Relaxed crystal structures

HoNiSb (F-43m), relaxed in PBE:
{"group": "F-43m", "cell": {"a": 6.334}, "sites": [["Ho", "4a", 0, 0, 0], ["Ni", "4c", 0.25, 0.25, 0.25], ["Sb", "4b", 0.5, 0.5, 0.5]]}

ScPtSb (F-43m), relaxed in PBE:
{"group": "F-43m", "cell": {"a": 6.392}, "sites": [["Sc", "4a", 0, 0, 0], ["Pt", "4c", 0.25, 0.25, 0.25], ["Sb", "4b", 0.5, 0.5, 0.5]]}

ZrPtGe (F-43m), relaxed in PBE:
{"group": "F-43m", "cell": {"a": 6.204}, "sites": [["Zr", "4a", 0, 0, 0], ["Pt", "4c", 0.25, 0.25, 0.25], ["Ge", "4b", 0.5, 0.5, 0.5]]}

HfPtSi (F-43m), relaxed in PBE:
{"group": "F-43m", "cell": {"a": 6.107}, "sites": [["Hf", "4a", 0, 0, 0], ["Pt", "4c", 0.25, 0.25, 0.25], ["Si", "4b", 0.5, 0.5, 0.5]]}

CsRbTe (F-43m), relaxed in PBE:
{"group": "F-43m", "cell": {"a": 8.819}, "sites": [["Cs", "4a", 0, 0, 0], ["Te", "4c", 0.25, 0.25, 0.25], ["Rb", "4b", 0.5, 0.5, 0.5]]}

BaPdTe (F-43m), relaxed in PBE:
{"group": "F-43m", "cell": {"a": 7.167}, "sites": [["Ba", "4a", 0, 0, 0], ["Pd", "4c", 0.25, 0.25, 0.25], ["Te", "4b", 0.5, 0.5, 0.5]]}

LaAuTe (F-43m), relaxed in PBE:
{"group": "F-43m", "cell": {"a": 7.423}, "sites": [["Au", "4a", 0, 0, 0], ["La", "4c", 0.25, 0.25, 0.25], ["Te", "4b", 0.5, 0.5, 0.5]]}

BaHgTe (F-43m), relaxed in PBE:
{"group": "F-43m", "cell": {"a": 8.051}, "sites": [["Hg", "4a", 0, 0, 0], ["Ba", "4c", 0.25, 0.25, 0.25], ["Te", "4b", 0.5, 0.5, 0.5]]}
